Relaxed point defects in La3SnS6 (Cmc21)

Each is one defect in a periodic cell, named by the atoms that it adds and removes. Nearby atoms may have rearranged, and its site needn't be the most stable one. Unless it was free, the lattice is the bulk crystal's, which may come from another functional.

One S vacancy (La18S35Sn6), relaxed in r2SCAN+rVV10:
59
Lattice="11.1468 0 -6.9211 5.5734 6.8764 -13.8421 -5.5734 6.8764 13.8421" pbc="T T T"
S 14.873 7.2 -18.713
S 11.189 6.566 -14.945
La 13.267 5.392 -13.173
La 9.107 5.544 -13.154
Sn 10.547 9.249 -13.112
S 11.163 3.714 -12.028
S 12.595 10.395 -11.989
S 7.343 7.282 -11.74
S 11.092 7.093 -11.419
La 5.548 5.445 -10.384
La 9.041 8.342 -9.678
Sn 11.24 4.535 -9.518
S 11.163 10.134 -8.554
S 3.776 6.437 -8.334
S 7.395 6.448 -8.335
S 9.395 3.276 -8.165
S 7.334 10.102 -8.184
S 11.146 7.011 -7.838
La 11.129 1.252 -6.919
La 5.538 8.17 -6.871
La 9.014 5.574 -6.286
La 7.554 12.313 -6.288
Sn 5.933 2.32 -6.16
S 5.5 10.478 -5.06
S 3.955 3.472 -5.032
S 9.366 10.354 -5.006
S 3.741 7.176 -4.854
S 7.388 7.274 -4.854
S 7.641 3.677 -4.747
La 5.61 5.446 -3.443
La 2.035 8.382 -2.942
La 7.662 1.382 -2.769
La 3.487 1.479 -2.78
La 9.087 8.258 -2.801
Sn 5.539 11.464 -2.77
S 5.639 3.136 -1.835
S 7.355 10.27 -1.603
S 3.762 10.325 -1.53
S 7.373 6.546 -1.391
S 3.739 6.621 -1.422
S 1.811 13.39 -1.399
S 1.84 3.267 -1.102
La 5.605 8.333 -0.005
La 2.187 5.659 0.647
Sn 0.011 9.208 0.682
S 1.8 10.384 1.908
S 7.409 7.256 2.054
S 3.818 7.385 2.07
S 0.043 7.157 2.318
S 3.427 3.791 2.367
La 5.555 5.543 3.465
Sn -0.03 4.254 4.181
La 2.107 8.315 4.161
S -0.007 10.008 5.219
S 3.719 6.472 5.523
S -1.829 3.195 5.619
S -0.067 6.41 5.649
La -2.187 5.349 7.574
S -0.054 6.72 9.478
